Relaxed structures from a DFT study of these cases:
- HfI4 adsorbed on TiN(111), with a full layer of O in the places of the next N, and H on one O in three
- the reaction O-H* + HfI4 → O-HfI3* + HI on TiN(111), with a full layer of O in the places of the next N, and H on one O in three

They can include metastable forms and reference structures, such as a clean host or a free molecule. Learned potentials proposed many of the starting structures, and made any amorphous part.

A slab (H4HfI4N36O24Ti48), relaxed in r2SCAN+rVV10 with the first 48 atoms held:
117
Lattice="10.3475 0 0 -5.1737 8.9612 0 0 0 30" pbc="T T F"
O 1.725 0 6
O 6.898 0 6
O -0.862 1.494 6
O 4.312 1.494 6
O 1.725 2.987 6
O 6.898 2.987 6
O -0.862 4.481 6
O 4.312 4.481 6
O -3.449 5.974 6
O 1.725 5.974 6
O -0.862 7.468 6
O 4.312 7.468 6
Ti 3.449 0 6.95
Ti 8.623 0 6.95
Ti 0.862 1.494 6.95
Ti 6.036 1.494 6.95
Ti -1.725 2.987 6.95
Ti 3.449 2.987 6.95
Ti 0.862 4.481 6.95
Ti 6.036 4.481 6.95
Ti -1.725 5.974 6.95
Ti 3.449 5.974 6.95
Ti -4.312 7.468 6.95
Ti 0.862 7.468 6.95
N 0 0 8.17
N 5.174 0 8.17
N 2.587 1.494 8.17
N 7.761 1.494 8.17
N 0 2.987 8.17
N 5.174 2.987 8.17
N -2.587 4.481 8.17
N 2.587 4.481 8.17
N 0 5.974 8.17
N 5.174 5.974 8.17
N -2.587 7.468 8.17
N 2.587 7.468 8.17
Ti 1.725 0 9.389
Ti 6.898 0 9.389
Ti -0.862 1.494 9.389
Ti 4.312 1.494 9.389
Ti 1.725 2.987 9.389
Ti 6.898 2.987 9.389
Ti -0.862 4.481 9.389
Ti 4.312 4.481 9.389
Ti -3.449 5.974 9.389
Ti 1.725 5.974 9.389
Ti -0.862 7.468 9.389
Ti 4.312 7.468 9.389
N 0.857 1.493 10.613
N 6.033 1.5 10.612
N -1.722 2.991 10.615
N 3.452 2.984 10.611
N 0.865 4.477 10.614
N 6.032 4.48 10.614
N -1.726 5.977 10.611
N 3.451 5.978 10.615
N 0.87 7.467 10.612
N 6.037 7.463 10.615
N -1.73 8.955 10.611
N 3.446 8.958 10.61
Ti 2.582 1.496 11.824
Ti 7.761 1.491 11.822
Ti 0.003 2.986 11.841
Ti 2.601 4.481 11.844
Ti 7.75 4.489 11.843
Ti -0.004 5.972 11.82
Ti 5.172 5.974 11.837
Ti 5.167 8.949 11.842
Ti -0.002 8.96 11.82
Ti 5.171 2.997 11.858
Ti -2.593 7.461 11.856
Ti 2.599 7.465 11.855
N -0.857 1.504 13.065
N 4.315 1.503 13.06
N 1.71 2.984 13.067
N 6.886 2.984 13.062
N -0.854 4.47 13.065
N 4.319 4.474 13.075
N -3.448 5.981 13.075
N 1.73 5.981 13.06
N -0.874 7.464 13.062
N 4.302 7.462 13.074
N -3.446 8.951 13.062
N 1.73 8.953 13.06
Ti 3.489 0.061 14.25
Ti 3.374 2.984 14.249
Ti 6.068 4.509 14.24
Ti 3.46 5.926 14.24
Ti 0.788 7.47 14.249
Ti 5.99 7.479 14.237
Ti 8.66 0.061 14.255
Ti 0.899 1.419 14.261
Ti 6.072 1.427 14.257
Ti 8.546 2.985 14.252
Ti 0.908 4.544 14.259
Ti -1.681 5.909 14.263
O 10.334 0.001 15.246
O 2.586 1.486 15.247
O 7.76 1.49 15.247
O -2.578 4.479 15.225
O 2.583 4.481 15.245
O 0.004 5.973 15.248
O -0.001 8.959 15.246
O -2.566 7.471 15.35
O 2.569 7.476 15.335
O -0.001 2.985 15.384
O 5.18 2.963 15.351
O 5.18 5.969 15.569
H 5.045 2.962 16.333
H 2.565 7.476 16.331
H -2.632 7.591 16.332
H -0.005 2.983 16.351
Hf 5.216 5.954 17.589
I 3.832 3.59 18.293
I -3.784 8.337 18.293
I 7.492 4.646 18.416
I 2.922 7.274 18.581

A slab (H4HfI4N36O24Ti48), relaxed in r2SCAN+rVV10 with the first 48 atoms held:
117
Lattice="10.3475 0 0 -5.1737 8.9612 0 0 0 30" pbc="T T F"
O 1.725 0 6
O 6.898 0 6
O -0.862 1.494 6
O 4.312 1.494 6
O 1.725 2.987 6
O 6.898 2.987 6
O -0.862 4.481 6
O 4.312 4.481 6
O -3.449 5.974 6
O 1.725 5.974 6
O -0.862 7.468 6
O 4.312 7.468 6
Ti 3.449 0 6.95
Ti 8.623 0 6.95
Ti 0.862 1.494 6.95
Ti 6.036 1.494 6.95
Ti -1.725 2.987 6.95
Ti 3.449 2.987 6.95
Ti 0.862 4.481 6.95
Ti 6.036 4.481 6.95
Ti -1.725 5.974 6.95
Ti 3.449 5.974 6.95
Ti -4.312 7.468 6.95
Ti 0.862 7.468 6.95
N 0 0 8.17
N 5.174 0 8.17
N 2.587 1.494 8.17
N 7.761 1.494 8.17
N 0 2.987 8.17
N 5.174 2.987 8.17
N -2.587 4.481 8.17
N 2.587 4.481 8.17
N 0 5.974 8.17
N 5.174 5.974 8.17
N -2.587 7.468 8.17
N 2.587 7.468 8.17
Ti 1.725 0 9.389
Ti 6.898 0 9.389
Ti -0.862 1.494 9.389
Ti 4.312 1.494 9.389
Ti 1.725 2.987 9.389
Ti 6.898 2.987 9.389
Ti -0.862 4.481 9.389
Ti 4.312 4.481 9.389
Ti -3.449 5.974 9.389
Ti 1.725 5.974 9.389
Ti -0.862 7.468 9.389
Ti 4.312 7.468 9.389
N 0.859 1.497 10.611
N 6.032 1.496 10.617
N -1.722 2.984 10.614
N 3.458 2.994 10.618
N 0.864 4.476 10.613
N 6.034 4.478 10.612
N -1.724 5.974 10.608
N 3.449 5.978 10.616
N -4.31 7.466 10.608
N 0.865 7.466 10.614
N -1.726 8.96 10.608
N 3.439 8.956 10.616
Ti 2.592 1.5 11.819
Ti 7.758 1.507 11.84
Ti 0 2.987 11.844
Ti 2.576 4.49 11.847
Ti 7.757 4.474 11.826
Ti 0.002 5.969 11.829
Ti 5.173 5.97 11.841
Ti -2.584 7.467 11.842
Ti -0.003 8.956 11.838
Ti 5.164 8.955 11.816
Ti 5.19 2.994 11.862
Ti 2.577 7.456 11.862
N 6.889 5.982 13.043
N -0.868 7.484 13.044
N -3.443 8.953 13.048
N -0.862 1.493 13.062
N 4.321 1.51 13.069
N 1.724 2.985 13.064
N 6.891 2.988 13.081
N -0.856 4.461 13.05
N 4.325 4.473 13.087
N 1.728 5.98 13.084
N 4.288 7.463 13.072
N 1.724 8.941 13.077
Ti -1.71 5.954 14.146
Ti 0.898 1.427 14.238
Ti 8.565 2.975 14.246
Ti 0.899 4.518 14.243
Ti 5.964 7.468 14.235
Ti 3.485 0.068 14.257
Ti 8.659 0.053 14.276
Ti 6.071 1.419 14.27
Ti 3.387 2.986 14.279
Ti 6.094 4.538 14.269
Ti 3.497 5.906 14.291
Ti 0.782 7.438 14.26
O 5.159 0.003 15.232
O 2.58 1.489 15.244
O 7.76 1.482 15.236
O 5.19 5.981 15.25
O -5.169 8.956 15.239
O 0.009 2.944 15.336
O 2.581 4.476 15.254
O -2.583 7.495 15.317
O 5.211 2.991 15.398
O -2.456 4.573 15.406
O -0.133 5.847 15.398
O 2.561 7.457 15.396
H 0.189 2.908 16.325
H -2.756 7.518 16.306
H 5.384 2.993 16.363
H 2.388 7.455 16.361
Hf -1.305 5.204 17.198
I 7.506 2.991 18.205
I 0.235 7.429 18.188
I 0.832 3.727 18.325
I -3.437 6.696 18.304

A slab (H4HfI4N36O24Ti48), relaxed in r2SCAN+rVV10 with the first 48 atoms held:
117
Lattice="10.3475 0 0 -5.1737 8.9612 0 0 0 30" pbc="T T F"
O 1.725 0 6
O 6.898 0 6
O -0.862 1.494 6
O 4.312 1.494 6
O 1.725 2.987 6
O 6.898 2.987 6
O -0.862 4.481 6
O 4.312 4.481 6
O -3.449 5.974 6
O 1.725 5.974 6
O -0.862 7.468 6
O 4.312 7.468 6
Ti 3.449 0 6.95
Ti 8.623 0 6.95
Ti 0.862 1.494 6.95
Ti 6.036 1.494 6.95
Ti -1.725 2.987 6.95
Ti 3.449 2.987 6.95
Ti 0.862 4.481 6.95
Ti 6.036 4.481 6.95
Ti -1.725 5.974 6.95
Ti 3.449 5.974 6.95
Ti -4.312 7.468 6.95
Ti 0.862 7.468 6.95
N 0 0 8.17
N 5.174 0 8.17
N 2.587 1.494 8.17
N 7.761 1.494 8.17
N 0 2.987 8.17
N 5.174 2.987 8.17
N -2.587 4.481 8.17
N 2.587 4.481 8.17
N 0 5.974 8.17
N 5.174 5.974 8.17
N -2.587 7.468 8.17
N 2.587 7.468 8.17
Ti 1.725 0 9.389
Ti 6.898 0 9.389
Ti -0.862 1.494 9.389
Ti 4.312 1.494 9.389
Ti 1.725 2.987 9.389
Ti 6.898 2.987 9.389
Ti -0.862 4.481 9.389
Ti 4.312 4.481 9.389
Ti -3.449 5.974 9.389
Ti 1.725 5.974 9.389
Ti -0.862 7.468 9.389
Ti 4.312 7.468 9.389
N 0.86 1.497 10.612
N 6.034 1.497 10.614
N -1.719 2.987 10.614
N 3.453 2.986 10.612
N 0.86 4.476 10.613
N 6.033 4.476 10.611
N -1.727 5.977 10.612
N 3.447 5.977 10.613
N -4.307 7.467 10.612
N 0.866 7.468 10.613
N -1.727 8.958 10.613
N 3.447 8.957 10.611
Ti 5.173 0 11.833
Ti 2.585 1.494 11.835
Ti 7.76 1.492 11.834
Ti 2.587 4.479 11.834
Ti 7.759 4.477 11.835
Ti -0.002 5.972 11.832
Ti 5.173 5.974 11.833
Ti 2.588 7.468 11.848
Ti -5.173 8.959 11.832
Ti 0.001 2.987 11.853
Ti 5.173 2.987 11.852
Ti -2.587 7.468 11.851
N -0.856 1.502 13.066
N 4.317 1.504 13.067
N 1.712 2.987 13.068
N 6.886 2.985 13.068
N -0.858 4.469 13.068
N 4.318 4.469 13.067
N -3.444 5.982 13.068
N 1.729 5.983 13.065
N -0.876 7.466 13.067
N 4.298 7.466 13.066
N -3.444 8.949 13.067
N 1.731 8.95 13.065
Ti 3.485 0.071 14.249
Ti 8.663 0.067 14.247
Ti 0.904 1.424 14.247
Ti 6.078 1.423 14.25
Ti 3.369 2.984 14.247
Ti 0.9 4.549 14.25
Ti 3.489 5.903 14.247
Ti 0.779 7.465 14.246
Ti 5.955 7.465 14.25
Ti 8.543 2.984 14.251
Ti 6.077 4.548 14.253
Ti -1.685 5.901 14.253
O 2.587 1.491 15.286
O 7.763 1.488 15.27
O 2.584 4.482 15.262
O 7.76 4.478 15.268
O -0.001 5.976 15.27
O 5.17 5.97 15.27
O 0.001 8.959 15.262
O 5.171 8.956 15.262
O 0.001 2.989 15.374
O 5.176 2.982 15.374
O -2.592 7.465 15.375
O 2.585 7.466 15.382
H 0.007 2.957 16.34
H 5.146 2.99 16.34
H -2.567 7.485 16.341
H 2.579 7.467 16.344
I 0.06 1.138 18.473
I 3.54 3.858 18.471
I -1.02 8.446 18.474
Hf 2.585 1.494 19.264
I 2.585 1.497 21.924

A slab (H4HfI4N36O24Ti48), relaxed in r2SCAN+rVV10 with the first 48 atoms held:
117
Lattice="10.3475 0 0 -5.1737 8.9612 0 0 0 30" pbc="T T F"
O 1.725 0 6
O 6.898 0 6
O -0.862 1.494 6
O 4.312 1.494 6
O 1.725 2.987 6
O 6.898 2.987 6
O -0.862 4.481 6
O 4.312 4.481 6
O -3.449 5.974 6
O 1.725 5.974 6
O -0.862 7.468 6
O 4.312 7.468 6
Ti 3.449 0 6.95
Ti 8.623 0 6.95
Ti 0.862 1.494 6.95
Ti 6.036 1.494 6.95
Ti -1.725 2.987 6.95
Ti 3.449 2.987 6.95
Ti 0.862 4.481 6.95
Ti 6.036 4.481 6.95
Ti -1.725 5.974 6.95
Ti 3.449 5.974 6.95
Ti -4.312 7.468 6.95
Ti 0.862 7.468 6.95
N 0 0 8.17
N 5.174 0 8.17
N 2.587 1.494 8.17
N 7.761 1.494 8.17
N 0 2.987 8.17
N 5.174 2.987 8.17
N -2.587 4.481 8.17
N 2.587 4.481 8.17
N 0 5.974 8.17
N 5.174 5.974 8.17
N -2.587 7.468 8.17
N 2.587 7.468 8.17
Ti 1.725 0 9.389
Ti 6.898 0 9.389
Ti -0.862 1.494 9.389
Ti 4.312 1.494 9.389
Ti 1.725 2.987 9.389
Ti 6.898 2.987 9.389
Ti -0.862 4.481 9.389
Ti 4.312 4.481 9.389
Ti -3.449 5.974 9.389
Ti 1.725 5.974 9.389
Ti -0.862 7.468 9.389
Ti 4.312 7.468 9.389
N 0.86 1.497 10.611
N 6.034 1.497 10.613
N -1.72 2.987 10.612
N 3.453 2.986 10.611
N 0.86 4.476 10.612
N 6.034 4.476 10.61
N -1.727 5.977 10.611
N 3.447 5.978 10.612
N -4.307 7.467 10.611
N 0.866 7.468 10.611
N -1.727 8.957 10.612
N 3.447 8.957 10.61
Ti 2.585 1.494 11.834
Ti 7.76 1.492 11.832
Ti 2.587 4.479 11.833
Ti 7.76 4.477 11.834
Ti -0.002 5.973 11.83
Ti 5.173 5.974 11.832
Ti -2.587 7.467 11.849
Ti 2.588 7.468 11.847
Ti -5.174 8.959 11.831
Ti 0 8.96 11.832
Ti 0.001 2.987 11.851
Ti 5.173 2.988 11.85
N -0.857 1.502 13.066
N 4.315 1.503 13.065
N 1.713 2.986 13.066
N 6.886 2.986 13.067
N -0.858 4.468 13.066
N 4.319 4.47 13.067
N -3.443 5.982 13.067
N 1.73 5.983 13.064
N -0.876 7.465 13.066
N 4.298 7.467 13.065
N 1.731 8.949 13.065
N -3.443 8.95 13.065
Ti 3.487 0.069 14.25
Ti 8.661 0.068 14.247
Ti 0.903 1.424 14.248
Ti 6.075 1.425 14.244
Ti 3.37 2.986 14.248
Ti 0.9 4.546 14.244
Ti 3.49 5.904 14.248
Ti 0.779 7.464 14.246
Ti 5.958 7.466 14.244
Ti 8.541 2.983 14.252
Ti 6.076 4.55 14.253
Ti -1.683 5.901 14.253
O 2.587 1.49 15.284
O 7.757 1.488 15.269
O 2.587 4.481 15.26
O 7.76 4.478 15.268
O 0.002 5.97 15.269
O 5.173 5.976 15.269
O -0.001 8.956 15.261
O 5.17 8.959 15.26
O -0.003 2.982 15.374
O 5.172 2.989 15.374
O -2.585 7.464 15.373
O 2.585 7.466 15.383
H 0.027 2.995 16.34
H 5.169 2.953 16.339
H -2.611 7.483 16.339
H 2.578 7.468 16.345
I 5.108 1.143 18.482
I 1.612 3.843 18.488
I -4.152 8.424 18.485
Hf 2.58 1.482 19.272
I 2.582 1.479 21.931

A slab (H4HfI4N36O24Ti48), relaxed in r2SCAN+rVV10 with the first 48 atoms held:
117
Lattice="10.3475 0 0 -5.1737 8.9612 0 0 0 30" pbc="T T F"
O 1.725 0 6
O 6.898 0 6
O -0.862 1.494 6
O 4.312 1.494 6
O 1.725 2.987 6
O 6.898 2.987 6
O -0.862 4.481 6
O 4.312 4.481 6
O -3.449 5.974 6
O 1.725 5.974 6
O -0.862 7.468 6
O 4.312 7.468 6
Ti 3.449 0 6.95
Ti 8.623 0 6.95
Ti 0.862 1.494 6.95
Ti 6.036 1.494 6.95
Ti -1.725 2.987 6.95
Ti 3.449 2.987 6.95
Ti 0.862 4.481 6.95
Ti 6.036 4.481 6.95
Ti -1.725 5.974 6.95
Ti 3.449 5.974 6.95
Ti -4.312 7.468 6.95
Ti 0.862 7.468 6.95
N 0 0 8.17
N 5.174 0 8.17
N 2.587 1.494 8.17
N 7.761 1.494 8.17
N 0 2.987 8.17
N 5.174 2.987 8.17
N -2.587 4.481 8.17
N 2.587 4.481 8.17
N 0 5.974 8.17
N 5.174 5.974 8.17
N -2.587 7.468 8.17
N 2.587 7.468 8.17
Ti 1.725 0 9.389
Ti 6.898 0 9.389
Ti -0.862 1.494 9.389
Ti 4.312 1.494 9.389
Ti 1.725 2.987 9.389
Ti 6.898 2.987 9.389
Ti -0.862 4.481 9.389
Ti 4.312 4.481 9.389
Ti -3.449 5.974 9.389
Ti 1.725 5.974 9.389
Ti -0.862 7.468 9.389
Ti 4.312 7.468 9.389
N 0.86 1.497 10.612
N 6.033 1.497 10.612
N -1.721 2.987 10.612
N 3.454 2.987 10.612
N 0.859 4.477 10.611
N 6.034 4.476 10.613
N -1.727 5.978 10.613
N 3.447 5.977 10.612
N -4.307 7.468 10.612
N 0.866 7.467 10.612
N -1.727 8.957 10.612
N 3.447 8.957 10.612
Ti 2.585 1.492 11.833
Ti 7.759 1.493 11.833
Ti -2.587 4.479 11.835
Ti 2.586 4.479 11.832
Ti -0.001 5.973 11.833
Ti 5.174 5.973 11.832
Ti 2.587 7.468 11.848
Ti -5.174 8.959 11.833
Ti -0.001 8.959 11.834
Ti -0.001 2.988 11.85
Ti 5.174 2.986 11.85
Ti -2.586 7.468 11.851
N -0.859 1.504 13.065
N 4.316 1.501 13.066
N 1.711 2.986 13.064
N 6.886 2.987 13.068
N -0.857 4.469 13.068
N 4.319 4.469 13.064
N -3.443 5.983 13.069
N 1.729 5.983 13.066
N -0.876 7.466 13.068
N 4.299 7.466 13.064
N -3.442 8.949 13.067
N 1.73 8.949 13.066
Ti 8.66 0.068 14.246
Ti 0.901 1.425 14.245
Ti 6.077 1.425 14.247
Ti 3.369 2.984 14.245
Ti 0.9 4.547 14.248
Ti 3.491 5.903 14.245
Ti 0.78 7.466 14.248
Ti 5.956 7.465 14.247
Ti 3.488 0.07 14.252
Ti 8.542 2.985 14.253
Ti 6.076 4.549 14.255
Ti -1.684 5.903 14.253
O 2.582 1.495 15.274
O 7.76 1.488 15.27
O 2.588 4.478 15.256
O 7.759 4.479 15.268
O 0.003 5.972 15.269
O 5.171 5.974 15.268
O 0.001 8.959 15.265
O 5.17 8.956 15.259
O -0.001 2.986 15.38
O 5.171 2.987 15.376
O -2.588 7.469 15.385
O 2.587 7.464 15.382
H -0.002 2.968 16.346
H 5.153 2.957 16.341
H -2.592 7.476 16.349
H 2.592 7.461 16.345
I 0.162 0.805 18.477
I 4.535 1.163 18.474
I 1.945 4.746 18.525
Hf 2.241 2.232 19.339
I 2.258 2.182 21.999

A slab (H4HfI4N36O24Ti48), relaxed in r2SCAN+rVV10 with the first 48 atoms held:
117
Lattice="10.3475 0 0 -5.1737 8.9612 0 0 0 30" pbc="T T F"
O 1.725 0 6
O 6.898 0 6
O -0.862 1.494 6
O 4.312 1.494 6
O 1.725 2.987 6
O 6.898 2.987 6
O -0.862 4.481 6
O 4.312 4.481 6
O -3.449 5.974 6
O 1.725 5.974 6
O -0.862 7.468 6
O 4.312 7.468 6
Ti 3.449 0 6.95
Ti 8.623 0 6.95
Ti 0.862 1.494 6.95
Ti 6.036 1.494 6.95
Ti -1.725 2.987 6.95
Ti 3.449 2.987 6.95
Ti 0.862 4.481 6.95
Ti 6.036 4.481 6.95
Ti -1.725 5.974 6.95
Ti 3.449 5.974 6.95
Ti -4.312 7.468 6.95
Ti 0.862 7.468 6.95
N 0 0 8.17
N 5.174 0 8.17
N 2.587 1.494 8.17
N 7.761 1.494 8.17
N 0 2.987 8.17
N 5.174 2.987 8.17
N -2.587 4.481 8.17
N 2.587 4.481 8.17
N 0 5.974 8.17
N 5.174 5.974 8.17
N -2.587 7.468 8.17
N 2.587 7.468 8.17
Ti 1.725 0 9.389
Ti 6.898 0 9.389
Ti -0.862 1.494 9.389
Ti 4.312 1.494 9.389
Ti 1.725 2.987 9.389
Ti 6.898 2.987 9.389
Ti -0.862 4.481 9.389
Ti 4.312 4.481 9.389
Ti -3.449 5.974 9.389
Ti 1.725 5.974 9.389
Ti -0.862 7.468 9.389
Ti 4.312 7.468 9.389
N 0.86 1.497 10.611
N 6.032 1.496 10.616
N -1.721 2.984 10.613
N 3.457 2.994 10.618
N 0.864 4.476 10.612
N 6.034 4.478 10.612
N -1.725 5.975 10.607
N 3.448 5.977 10.615
N -4.311 7.466 10.609
N 0.866 7.466 10.614
N -1.726 8.96 10.607
N 3.438 8.956 10.617
Ti 2.592 1.499 11.82
Ti 7.758 1.507 11.84
Ti 0.001 2.987 11.842
Ti 2.576 4.489 11.846
Ti 7.758 4.475 11.826
Ti 0.003 5.97 11.828
Ti 5.173 5.969 11.842
Ti -2.583 7.466 11.841
Ti -0.002 8.956 11.838
Ti 5.164 8.957 11.818
Ti 5.189 2.994 11.861
Ti 2.576 7.456 11.861
N -0.855 4.461 13.049
N 6.889 5.982 13.042
N -0.867 7.484 13.044
N -3.443 8.953 13.048
N -0.863 1.493 13.062
N 4.32 1.51 13.07
N 1.724 2.985 13.065
N 6.892 2.99 13.08
N 4.324 4.471 13.086
N 1.727 5.979 13.085
N 4.288 7.463 13.072
N 1.725 8.941 13.077
Ti -1.711 5.955 14.144
Ti 0.895 1.427 14.237
Ti 8.566 2.974 14.244
Ti 0.898 4.517 14.244
Ti 5.964 7.467 14.235
Ti 3.486 0.069 14.257
Ti 8.659 0.052 14.278
Ti 6.071 1.422 14.269
Ti 3.386 2.986 14.283
Ti 6.094 4.537 14.269
Ti 3.496 5.905 14.29
Ti 0.783 7.441 14.26
O 5.159 0.002 15.232
O 2.58 1.488 15.244
O 7.761 1.483 15.236
O 5.19 5.981 15.249
O -5.168 8.955 15.239
O 0.008 2.944 15.337
O 2.581 4.476 15.257
O -2.584 7.495 15.316
O 5.214 2.993 15.398
O -2.458 4.572 15.402
O -0.136 5.846 15.399
O 2.56 7.457 15.397
H 0.186 2.906 16.326
H -2.757 7.52 16.304
H 5.404 3 16.362
H 2.385 7.451 16.361
Hf -1.312 5.201 17.194
I 7.474 2.992 18.195
I 0.239 7.419 18.187
I 0.805 3.711 18.336
I -3.441 6.695 18.299

A slab (H3HfI3N36O24Ti48), relaxed in r2SCAN+rVV10 with the first 48 atoms held:
115
Lattice="10.3475 0 0 -5.1737 8.9612 0 0 0 30" pbc="T T F"
O 1.725 0 6
O 6.898 0 6
O -0.862 1.494 6
O 4.312 1.494 6
O 1.725 2.987 6
O 6.898 2.987 6
O -0.862 4.481 6
O 4.312 4.481 6
O -3.449 5.974 6
O 1.725 5.974 6
O -0.862 7.468 6
O 4.312 7.468 6
Ti 3.449 0 6.95
Ti 8.623 0 6.95
Ti 0.862 1.494 6.95
Ti 6.036 1.494 6.95
Ti -1.725 2.987 6.95
Ti 3.449 2.987 6.95
Ti 0.862 4.481 6.95
Ti 6.036 4.481 6.95
Ti -1.725 5.974 6.95
Ti 3.449 5.974 6.95
Ti -4.312 7.468 6.95
Ti 0.862 7.468 6.95
N 0 0 8.17
N 5.174 0 8.17
N 2.587 1.494 8.17
N 7.761 1.494 8.17
N 0 2.987 8.17
N 5.174 2.987 8.17
N -2.587 4.481 8.17
N 2.587 4.481 8.17
N 0 5.974 8.17
N 5.174 5.974 8.17
N -2.587 7.468 8.17
N 2.587 7.468 8.17
Ti 1.725 0 9.389
Ti 6.898 0 9.389
Ti -0.862 1.494 9.389
Ti 4.312 1.494 9.389
Ti 1.725 2.987 9.389
Ti 6.898 2.987 9.389
Ti -0.862 4.481 9.389
Ti 4.312 4.481 9.389
Ti -3.449 5.974 9.389
Ti 1.725 5.974 9.389
Ti -0.862 7.468 9.389
Ti 4.312 7.468 9.389
N 3.449 0.004 10.611
N 0.856 1.498 10.61
N 6.032 1.491 10.614
N 3.457 2.992 10.614
N 8.617 2.982 10.611
N 0.862 4.476 10.613
N 6.037 4.478 10.614
N -1.726 5.978 10.61
N 3.455 5.973 10.614
N -4.309 7.47 10.609
N 0.868 7.464 10.614
N 3.441 8.953 10.615
Ti 10.339 0 11.833
Ti 2.575 1.504 11.815
Ti 7.758 1.49 11.842
Ti -0.022 2.989 11.832
Ti -2.575 4.48 11.823
Ti 2.574 4.487 11.835
Ti -0.001 5.969 11.839
Ti 5.186 5.977 11.84
Ti -2.583 7.474 11.845
Ti 0.003 8.945 11.831
Ti 5.188 2.987 11.858
Ti 2.585 7.446 11.853
N -0.871 7.48 13.045
N -0.859 1.499 13.061
N 4.321 1.505 13.066
N 1.739 2.988 13.061
N 6.893 2.985 13.071
N -0.851 4.461 13.057
N 4.323 4.468 13.074
N 1.731 5.982 13.074
N 6.88 5.967 13.054
N 4.289 7.469 13.07
N -3.446 8.952 13.053
N 1.714 8.958 13.084
Ti -1.729 5.957 14.136
Ti 3.483 0.068 14.238
Ti 0.907 1.431 14.217
Ti 8.565 2.965 14.217
Ti 0.929 4.514 14.205
Ti 0.792 7.465 14.241
Ti 5.954 7.476 14.245
Ti 8.658 0.055 14.268
Ti 6.049 4.493 14.311
Ti 3.5 5.912 14.262
Ti 6.047 1.472 14.351
Ti 3.469 2.99 14.356
O 2.58 1.507 15.243
O 2.59 4.469 15.247
O 0.005 0.015 15.25
O 7.757 1.486 15.257
O 5.188 2.981 15.255
O 5.196 5.983 15.258
O -2.595 7.492 15.321
O -0.01 8.952 15.258
O -0.006 3.019 15.435
O -2.449 4.521 15.442
O -0.108 5.895 15.385
O 2.57 7.447 15.388
H 0.032 2.612 16.331
H -2.657 7.474 16.302
H 2.486 7.343 16.354
Hf -1.056 4.941 16.995
I 1.297 5.663 18.316
I -1.346 2.579 18.392
I -2.742 6.499 18.468
